Relaxed structures: Cmcm HfGe2(010) on Fm-3m CdO(100)

4 cells of HfGe2(010) on 5 of CdO(100), with [100] along [01-3]; the film is strained by −0.3% and −1.6% in the plane and +1.0% along its normal. The learned potential PET-MAD placed the film on the substrate, for up to three pairs of terminations. DFT then relaxed up to 6 Å on each side of the interface, with the rest of the substrate held and the rest of the film rigid, and the same atoms of each slab alone.

The interface (50 Cd, 32 Ge, 16 Hf and 50 O atoms), relaxed in r2SCAN+rVV10:
148
Lattice="3.3274 6.6548 0 -6.6548 3.3274 0 0 0 50.4" pbc="T T F"
Cd -1.663 1.662 6.799
O -3.328 3.326 6.792
O 0 3.326 6.792
Cd -4.99 4.989 6.799
Cd -1.663 4.989 6.799
Cd 1.665 4.989 6.799
O -3.328 6.654 6.792
O 0 6.654 6.792
O 3.327 6.654 6.792
Cd -1.663 8.317 6.799
O -1.668 1.662 9.136
Cd -3.33 3.325 9.123
Cd -0.003 3.325 9.123
O -4.995 4.989 9.136
O -1.668 4.989 9.136
O 1.66 4.989 9.136
Cd -3.33 6.653 9.123
Cd -0.003 6.653 9.123
Cd 3.325 6.653 9.123
O -1.668 8.317 9.136
O 0 0 11.463
Cd -1.664 1.664 11.463
O -3.327 3.327 11.463
O 0 3.327 11.463
Cd -4.991 4.991 11.463
Cd -1.664 4.991 11.463
Cd 1.664 4.991 11.463
O -3.327 6.655 11.463
O 0 6.655 11.463
Cd -1.664 8.319 11.463
Cd 0 0 13.816
O -1.664 1.664 13.816
Cd -3.327 3.327 13.816
Cd 0 3.327 13.816
O -4.991 4.991 13.816
O -1.664 4.991 13.816
O 1.664 4.991 13.816
Cd -3.327 6.655 13.816
Cd 0 6.655 13.816
O -1.664 8.319 13.816
O 0 0 16.169
Cd -1.664 1.664 16.169
O -3.327 3.327 16.169
O 0 3.327 16.169
Cd -4.991 4.991 16.169
Cd -1.664 4.991 16.169
Cd 1.664 4.991 16.169
O -3.327 6.655 16.169
O 0 6.655 16.169
Cd -1.664 8.319 16.169
Cd 0 0 18.522
O -1.664 1.664 18.522
Cd -3.327 3.327 18.522
Cd 0 3.327 18.522
O -4.991 4.991 18.522
O -1.664 4.991 18.522
O 1.664 4.991 18.522
Cd -3.327 6.655 18.522
Cd 0 6.655 18.522
O -1.664 8.319 18.522
O 0 0 20.875
Cd -1.664 1.664 20.875
O -3.327 3.327 20.875
O 0 3.327 20.875
Cd -4.991 4.991 20.875
Cd -1.664 4.991 20.875
Cd 1.664 4.991 20.875
O -3.327 6.655 20.875
O 0 6.655 20.875
Cd -1.664 8.319 20.875
Cd 0 0 23.228
O -1.664 1.664 23.228
Cd -3.327 3.327 23.228
Cd 0 3.327 23.228
O -4.991 4.991 23.228
O -1.664 4.991 23.228
O 1.664 4.991 23.228
Cd -3.327 6.655 23.228
Cd 0 6.655 23.228
O -1.664 8.319 23.228
Cd 1.662 4.99 25.517
O -3.446 6.581 25.548
O 0.116 6.728 25.547
Cd -1.632 1.709 25.564
O -0.076 3.435 25.551
Cd -5.024 4.943 25.563
Cd -1.714 5.02 25.563
Cd -1.616 8.286 25.563
O -3.253 9.871 25.553
O -3.329 3.325 25.927
Cd -0.366 0.351 27.882
Cd 0.355 2.966 27.881
Cd -0.36 6.274 27.864
Cd -2.976 7.023 27.865
O 1.659 4.985 27.979
Cd -3.333 3.32 28.224
O -1.272 4.109 28.926
O -4.065 5.39 28.93
O 0.726 7.905 28.933
O -2.069 9.181 28.924
Ge 1.657 4.983 30.02
Hf -0.83 4.164 30.812
Hf -4.185 5.82 30.813
Hf 0.844 7.472 30.815
Hf -2.51 9.127 30.811
Ge -0.006 1.654 31.511
Ge -1.671 6.646 31.488
Ge -3.334 3.319 31.608
Ge 0.115 5.752 33.027
Ge -3.457 7.539 33.026
Ge -1.697 2.5 33.346
Ge -4.972 4.136 33.346
Hf 0.813 3.292 33.991
Hf -2.455 5.079 33.983
Hf 2.5 6.671 33.991
Hf -0.887 8.213 33.982
Ge -0.006 1.655 36.152
Ge -3.334 3.319 36.152
Ge -0.839 4.15 36.155
Ge 1.657 4.982 36.152
Ge -4.166 5.814 36.155
Ge -1.67 6.646 36.152
Ge 0.825 7.477 36.155
Ge -2.502 9.141 36.155
Hf -1.673 2.486 38.318
Hf -5 4.15 38.318
Hf -0.009 5.813 38.318
Hf -3.337 7.477 38.318
Ge 0.823 3.317 39.044
Ge -2.505 4.981 39.044
Ge 2.486 6.645 39.044
Ge -0.841 8.308 39.044
Ge -0.84 4.15 40.917
Ge -4.167 5.814 40.917
Ge 0.824 7.478 40.917
Ge -2.504 9.141 40.917
Hf -0.007 1.656 41.333
Hf -3.334 3.32 41.333
Hf 1.657 4.984 41.333
Hf -1.671 6.648 41.333
Ge -1.671 2.496 43.643
Ge 0.828 3.327 43.621
Ge -4.999 4.16 43.643
Ge -2.499 4.991 43.621
Ge -0.008 5.824 43.643
Ge 2.492 6.655 43.621
Ge -3.335 7.487 43.643
Ge -0.836 8.318 43.621

The strained slab of Cmcm HfGe2(010) alone (32 Ge and 16 Hf atoms), relaxed in r2SCAN+rVV10:
48
Lattice="3.3274 6.6548 0 -6.6548 3.3274 0 0 0 25.6" pbc="T T F"
Ge -0.002 1.649 6.266
Ge -3.329 3.313 6.268
Ge 1.662 4.977 6.269
Ge -1.665 6.64 6.267
Hf -0.834 4.145 6.478
Hf -4.161 5.809 6.478
Hf 0.83 7.472 6.478
Hf -2.497 9.136 6.478
Ge -1.67 2.483 8.544
Ge -4.997 4.147 8.544
Ge -0.006 5.811 8.544
Ge -3.333 7.474 8.544
Hf 0.826 3.315 9.377
Hf -2.502 4.979 9.377
Hf 2.49 6.642 9.377
Hf -0.838 8.306 9.377
Ge -0.005 1.652 11.553
Ge -3.333 3.316 11.553
Ge -0.838 4.147 11.556
Ge 1.658 4.979 11.553
Ge -4.165 5.81 11.556
Ge -1.669 6.643 11.553
Ge 0.826 7.474 11.556
Ge -2.501 9.138 11.556
Hf -1.672 2.483 13.719
Hf -4.999 4.146 13.719
Hf -0.008 5.81 13.719
Hf -3.336 7.474 13.719
Ge 0.824 3.314 14.445
Ge -2.504 4.978 14.445
Ge 2.487 6.642 14.445
Ge -0.84 8.305 14.445
Ge -0.839 4.147 16.319
Ge -4.166 5.811 16.319
Ge 0.825 7.474 16.319
Ge -2.502 9.138 16.319
Hf -0.006 1.653 16.734
Hf -3.333 3.317 16.734
Hf 1.658 4.981 16.734
Hf -1.67 6.644 16.734
Ge -1.67 2.493 19.045
Ge 0.829 3.324 19.022
Ge -4.998 4.157 19.045
Ge -2.498 4.988 19.022
Ge -0.007 5.821 19.045
Ge 2.493 6.651 19.022
Ge -3.334 7.484 19.045
Ge -0.835 8.315 19.022

The interface (50 Cd, 32 Ge, 16 Hf and 50 O atoms), relaxed in r2SCAN+rVV10:
148
Lattice="3.3274 6.6548 0 -6.6548 3.3274 0 0 0 50.4" pbc="T T F"
Cd -1.663 1.662 7.042
O -3.328 3.326 7.034
O 0 3.326 7.034
Cd -4.99 4.989 7.042
Cd -1.663 4.989 7.042
Cd 1.665 4.989 7.042
O -3.328 6.654 7.034
O 0 6.654 7.034
O 3.327 6.654 7.034
Cd -1.663 8.317 7.042
O -1.668 1.662 9.378
Cd -3.33 3.325 9.366
Cd -0.003 3.325 9.366
O -4.995 4.989 9.378
O -1.668 4.989 9.378
O 1.66 4.989 9.378
Cd -3.33 6.653 9.366
Cd -0.003 6.653 9.366
Cd 3.325 6.653 9.366
O -1.668 8.317 9.378
O 0 0 11.706
Cd -1.664 1.664 11.706
O -3.327 3.327 11.706
O 0 3.327 11.706
Cd -4.991 4.991 11.706
Cd -1.664 4.991 11.706
Cd 1.664 4.991 11.706
O -3.327 6.655 11.706
O 0 6.655 11.706
Cd -1.664 8.319 11.706
Cd 0 0 14.059
O -1.664 1.664 14.059
Cd -3.327 3.327 14.059
Cd 0 3.327 14.059
O -4.991 4.991 14.059
O -1.664 4.991 14.059
O 1.664 4.991 14.059
Cd -3.327 6.655 14.059
Cd 0 6.655 14.059
O -1.664 8.319 14.059
O 0 0 16.412
Cd -1.664 1.664 16.412
O -3.327 3.327 16.412
O 0 3.327 16.412
Cd -4.991 4.991 16.412
Cd -1.664 4.991 16.412
Cd 1.664 4.991 16.412
O -3.327 6.655 16.412
O 0 6.655 16.412
Cd -1.664 8.319 16.412
Cd 0 0 18.765
O -1.664 1.664 18.765
Cd -3.327 3.327 18.765
Cd 0 3.327 18.765
O -4.991 4.991 18.765
O -1.664 4.991 18.765
O 1.664 4.991 18.765
Cd -3.327 6.655 18.765
Cd 0 6.655 18.765
O -1.664 8.319 18.765
O 0 0 21.117
Cd -1.664 1.664 21.117
O -3.327 3.327 21.117
O 0 3.327 21.117
Cd -4.991 4.991 21.117
Cd -1.664 4.991 21.117
Cd 1.664 4.991 21.117
O -3.327 6.655 21.117
O 0 6.655 21.117
Cd -1.664 8.319 21.117
Cd 0 0 23.47
O -1.664 1.664 23.47
Cd -3.327 3.327 23.47
Cd 0 3.327 23.47
O -4.991 4.991 23.47
O -1.664 4.991 23.47
O 1.664 4.991 23.47
Cd -3.327 6.655 23.47
Cd 0 6.655 23.47
O -1.664 8.319 23.47
Cd -1.662 1.664 25.813
O -3.297 3.273 25.815
O 0.013 3.312 25.847
Cd -4.977 4.993 25.76
Cd -1.661 4.967 25.763
Cd 1.669 4.972 25.812
O 0.077 6.62 25.833
O -3.35 6.689 25.828
O 3.257 6.67 25.837
Cd -1.66 8.307 25.755
O -1.609 4.868 27.979
O -4.989 5.051 27.983
O -1.667 8.298 27.967
Cd -6.494 3.346 28.139
Cd -0.157 6.603 28.146
Cd 0.02 3.303 28.248
Cd -3.373 3.366 28.192
Cd -3.254 6.576 28.211
O -1.745 1.548 28.461
O 1.711 5.102 28.503
Ge -1.907 1.379 30.359
Ge 1.931 5.331 30.384
Ge 0.411 2.195 31.026
Ge -5.521 2.874 31.034
Ge -2.91 3.758 31.004
Ge -3.634 6.345 31.021
Ge -1.046 7.13 31.057
Ge -0.408 4.679 31.29
Hf -4.646 4.604 33.225
Hf -1.225 2.973 33.388
Hf -2.867 7.919 33.354
Hf 0.308 6.261 33.552
Ge -0.494 0.416 33.706
Ge -3.738 2.149 33.872
Ge 1.27 3.799 33.894
Ge -2.166 5.41 33.96
Ge -2.108 1.279 35.729
Ge -5.436 2.943 35.729
Ge -0.445 4.606 35.729
Ge -3.772 6.27 35.729
Hf 0.387 2.111 36.453
Hf -2.94 3.775 36.453
Hf 2.051 5.438 36.453
Hf -1.276 7.102 36.453
Ge -0.443 0.446 38.616
Ge -3.771 2.109 38.616
Ge -1.276 2.94 38.619
Ge 1.22 3.773 38.616
Ge -4.603 4.604 38.619
Ge -2.107 5.437 38.616
Ge 0.388 6.268 38.619
Ge -2.939 7.932 38.619
Hf -2.111 1.275 40.767
Hf -5.438 2.939 40.767
Hf -0.447 4.603 40.767
Hf -3.775 6.266 40.767
Ge 0.384 2.109 41.496
Ge -2.943 3.772 41.496
Ge 2.048 5.436 41.496
Ge -1.279 7.1 41.496
Hf -0.446 0.445 43.477
Hf -3.774 2.109 43.477
Hf 1.217 3.772 43.477
Hf -2.11 5.436 43.477
Ge -1.276 2.939 43.614
Ge -4.604 4.602 43.614
Ge 0.388 6.266 43.614
Ge -2.94 7.93 43.614

The strained slab of Cmcm HfGe2(010) alone (32 Ge and 16 Hf atoms), relaxed in r2SCAN+rVV10:
48
Lattice="3.3274 6.6548 0 -6.6548 3.3274 0 0 0 25.6" pbc="T T F"
Ge 0.44 2.046 6.327
Ge -2.887 3.71 6.328
Ge 2.104 5.373 6.326
Ge -1.224 7.037 6.326
Ge -2.055 1.214 6.572
Ge -5.383 2.878 6.572
Ge -0.391 4.541 6.571
Ge -3.719 6.205 6.571
Hf -1.223 2.877 8.848
Hf -4.55 4.54 8.848
Hf 0.441 6.204 8.848
Hf -2.886 7.868 8.848
Ge -0.391 0.381 9.284
Ge -3.718 2.045 9.285
Ge 1.273 3.709 9.284
Ge -2.055 5.372 9.284
Ge -2.054 1.213 11.162
Ge -5.382 2.877 11.162
Ge -0.391 4.54 11.162
Ge -3.718 6.204 11.162
Hf 0.441 2.045 11.887
Hf -2.886 3.709 11.887
Hf 2.105 5.372 11.887
Hf -1.222 7.036 11.887
Ge -0.389 0.38 14.049
Ge -3.717 2.043 14.049
Ge 1.274 3.707 14.049
Ge -2.053 5.371 14.049
Ge -1.222 2.874 14.053
Ge -4.549 4.538 14.053
Ge 0.442 6.202 14.053
Ge -2.885 7.865 14.053
Hf -2.057 1.209 16.2
Hf -5.384 2.873 16.2
Hf -0.393 4.536 16.2
Hf -3.721 6.2 16.2
Ge 0.438 2.043 16.93
Ge -2.889 3.706 16.93
Ge 2.102 5.37 16.93
Ge -1.225 7.034 16.93
Hf -0.392 0.379 18.91
Hf -3.72 2.042 18.91
Hf 1.272 3.706 18.91
Hf -2.056 5.37 18.91
Ge -1.222 2.873 19.047
Ge -4.55 4.536 19.047
Ge 0.442 6.2 19.047
Ge -2.886 7.864 19.047
